Relaxed structures: amorphous Co83Zr17

A learned potential made each cell by melting and quenching, and DFT then relaxed it at 0 K.

A cell of the glass, with its volume free (Co82Zr17), relaxed in r2SCAN:
99
Lattice="10.8229 0 0 0 10.8229 0 0 0 10.8229" pbc="T T T"
Co 4.284 8.405 0.206
Co 8.146 5.903 0.259
Co 6.604 7.579 0.35
Co 0.059 1.727 0.747
Co 5.015 3.098 0.778
Zr 6.676 10.47 0.794
Co 2.17 5.651 0.857
Co 10.342 8.468 1.129
Co 9.5 10.55 1.273
Co 8.686 2.012 1.377
Zr 4.907 5.675 1.371
Co 1.066 10.374 1.381
Co 7.451 4.073 1.461
Co 4.469 1.157 1.835
Co 2.634 3.509 1.782
Co 3.663 9.915 1.794
Zr 10.702 4.087 2.125
Co 9.457 6.58 2.1
Co 6.466 2.027 2.35
Co 3.218 7.589 2.301
Co 5.527 8.241 2.291
Co 8.025 8.716 2.302
Co 0.915 7.087 2.386
Co 7.165 6.495 2.647
Co 2.224 1.293 2.695
Co 8.193 0.37 3.101
Co 6.098 10.273 3.332
Co 10.187 9.182 3.374
Co 6.326 4.268 3.524
Zr 10.638 1.083 3.613
Co 8.377 2.713 3.559
Zr 2.609 5.38 3.612
Zr 1.894 9.509 3.744
Co 8.646 4.978 3.756
Zr 4.213 2.828 3.947
Co 4.999 6.476 3.951
Co 4.066 0.233 4.073
Co 0.038 5.703 4.189
Co 4.328 8.702 4.238
Co 8.858 7.265 4.31
Co 1.44 3.2 4.356
Co 6.654 8.174 4.444
Co 6.547 1.47 4.638
Co 10.062 3.552 5.066
Co 7.05 5.974 5.117
Co 2.199 1.129 5.198
Zr 8.495 9.852 5.266
Co 2.88 7.218 5.369
Co 7.463 3.6 5.559
Co 8.998 1.539 5.678
Co 4.879 4.92 5.655
Zr 0.273 7.823 5.696
Co 5.678 10.015 5.679
Co 0.322 10.6 6.044
Co 4.485 1.161 6.177
Co 3.084 9.566 6.217
Co 9.332 5.373 6.343
Co 3.159 3.033 6.431
Zr 1.387 4.951 6.477
Co 0.421 2.229 6.653
Co 6.942 1.019 6.843
Zr 5.207 7.5 6.816
Co 5.641 3.095 6.936
Co 8.255 7.335 6.868
Co 6.863 5.2 7.245
Co 9.766 8.94 7.543
Co 2.475 7.28 7.632
Co 7.233 9.357 7.579
Co 9.447 0.382 7.792
Co 5.052 10.55 7.838
Zr 2.357 0.666 7.897
Co 4 4.903 7.863
Zr 8.533 2.959 7.994
Co 1.127 9.181 8.142
Co 10.79 6.87 8.258
Co 2.136 3.299 8.517
Co 10.723 4.414 8.548
Co 3.616 9 8.69
Co 4.558 2.309 8.833
Co 8.805 5.681 8.814
Co 6.942 7.029 8.909
Co 7.033 0.441 9.042
Co 0.103 2.057 9.108
Co 1.894 5.615 9.157
Co 5.845 8.988 9.403
Co 4.262 6.65 9.48
Zr 6.176 4.534 9.599
Zr 8.851 8.662 9.867
Co 0.245 10.578 9.934
Co 4.68 0.301 10.092
Co 9.006 1.002 10.094
Co 3.502 4.269 10.228
Co 2.561 10.146 10.361
Co 9.244 3.663 10.499
Zr 1.596 7.902 10.481
Co 6.913 2.205 10.605
Co 0.978 3.85 10.576
Co 10.546 5.958 10.676
Zr 2.54 1.737 10.789
